Mg3F2I3Br (Fmm2)

Mg3F2I3Br was built from Mg3F2I4 (I4/mmm; itself a randomly generated crystal) by replacing 25% of the I by Br in an ordered pattern.

Structure relaxed by LDA in the program VASP. Also run on that structure: the hybrid PBE0@PBE (GPAW). Relaxed separately: the machine-learned potential PET-MAD-S 1.6.

Computing times, on virtual CPUs of a shared server
Method | k-points | One run
LDA (VASP) | 4×4×4 | not given
PBE0@PBE (GPAW) | 3×3×3 | 4.4 min on 4 CPUs
PET-MAD-S 1.6 | n/a | under 1 s on 1 CPU
One run is the wall time to compute the 9-atom cell from scratch, at fixed geometry with those k-points, plus any analysis of its bands, orbitals and charges, which differs between methods.

Spin-orbit coupling is left out of the properties listed below, though the crystal holds I. The formation energy's elemental references include the Br2 molecule and the I2 molecule.

Property | Method and value
Band gap (eV) | LDA gives 1.80, PBE0@PBE gives 3.66
Formation energy (eV/atom) | LDA gives −2.057, PET-MAD-S 1.6 gives −2.056
Volume per atom (Å³) | LDA gives 27.24, PET-MAD-S 1.6 gives 29.21
Harmonic-mean electron mass (m_e) | LDA gives 0.415
Harmonic-mean hole mass (m_e) | LDA gives 0.69

In LDA the gap is direct; the valence edge is mainly I p.

At 0 K, PET-MAD-S 1.6 finds a vibration that is very soft or unstable.

data_Mg3F2I3Br
_symmetry_space_group_name_H-M 'Fmm2'
_symmetry_Int_Tables_number 42
_cell_length_a 7.55
_cell_length_b 11.056
_cell_length_c 11.746
_cell_angle_alpha 90
_cell_angle_beta 90
_cell_angle_gamma 90
loop_
_atom_site_label
_atom_site_fract_x
_atom_site_fract_y
_atom_site_fract_z
F1 0.25 0.25 0.2523
Mg1 0 0 0.5017
Mg2 0 0.2586 0.2511
Br1 0 0 0.7175
I1 0 0.2476 0.0021
I2 0 0 0.2698